Relaxed structures from a DFT study of the aqueous cleavage of the Si-C bond of Si(OH)3-CH2SiH3 (a cluster model of SiC or SiCO) by F⁻; 4 further explicit waters

They can include metastable forms and fragments. Learned potentials proposed many of the starting structures.

The reactants' complex (1 C, 1 F, 16 H, 7 O and 2 Si atoms, charge -1, singlet), relaxed in B3LYP-D4 in a continuum of water:
27
pbc="F F F"
O 0.951 -1.15 -0.034
Si -0.445 -0.566 -0.686
O -0.122 0.419 -1.968
O -1.287 0.275 0.458
C -1.447 -2.004 -1.266
Si -0.665 -3.154 -2.521
F -0.613 2.698 0.858
O 2.562 0.882 0.809
O 1.184 2.603 -0.961
O -0.757 -0.53 3.052
O 0.886 1.772 2.829
H 1.596 -0.472 0.302
H 0.376 1.249 -1.765
H -1.063 1.251 0.602
H -2.389 -1.62 -1.694
H -1.724 -2.607 -0.382
H -0.283 -2.421 -3.756
H -1.614 -4.231 -2.907
H 0.556 -3.798 -1.971
H 2.301 1.538 0.128
H 2.058 1.176 1.608
H 1.351 3.443 -1.413
H 0.486 2.782 -0.262
H -1.542 -0.397 3.603
H -1.048 -0.307 2.135
H 0.316 2.201 2.138
H 0.378 0.966 3.066

The products' complex (1 C, 1 F, 16 H, 7 O and 2 Si atoms, charge -1, singlet), relaxed in B3LYP-D4 in a continuum of water:
27
pbc="F F F"
O -0.511 -0.701 -2.263
Si -0.831 -1.684 -0.984
O -1.385 -0.973 0.313
O 0.506 -2.613 -0.792
C 2.299 0.699 0.049
Si 1.178 2.193 0.012
F -1.948 -2.741 -1.561
O -2.761 1.241 0.165
O 1.701 -2.607 1.651
O -0.086 -0.789 2.562
O -2.121 1.502 -2.466
H -1.093 0.092 -2.379
H 3.11 0.805 -0.689
H 0.94 -2.64 0.1
H 1.738 -0.217 -0.183
H 2.752 0.581 1.047
H 1.946 3.434 0.309
H 0.543 2.367 -1.32
H 0.097 2.083 1.027
H -2.275 1.89 0.696
H -2.228 0.385 0.251
H 1.562 -3.434 2.136
H 1.108 -1.943 2.093
H -0.595 -0.822 1.688
H 0.274 0.108 2.616
H -2.392 1.52 -1.51
H -1.528 2.262 -2.568

An intermediate (1 C, 1 F, 16 H, 7 O and 2 Si atoms, charge -1, singlet), relaxed in B3LYP-D4 in a continuum of water:
27
pbc="F F F"
O -2.237 1.55 -0.282
Si -1.084 0.449 -0.84
O 0.567 0.854 -0.88
O -0.808 -0.114 0.836
C -1.646 -1.225 -1.497
Si -0.298 -2.221 -2.314
F -1.231 1.16 -2.464
O 3.313 0.151 2.004
O -0.378 1.764 2.741
O 1.279 -1.7 1.478
O 1.802 2.336 1.093
H -2.614 2.08 -0.999
H 0.813 1.252 -1.727
H -1.579 -0.577 1.192
H -2.434 -1.076 -2.255
H -2.072 -1.847 -0.692
H 0.33 -1.478 -3.439
H -0.821 -3.5 -2.871
H 0.784 -2.578 -1.357
H 2.863 0.974 1.705
H 2.639 -0.545 1.832
H -0.582 1.085 2.042
H -1.1 2.407 2.682
H 1.487 -2.215 0.684
H 0.514 -1.122 1.206
H 1.396 1.833 0.347
H 1.095 2.304 1.775
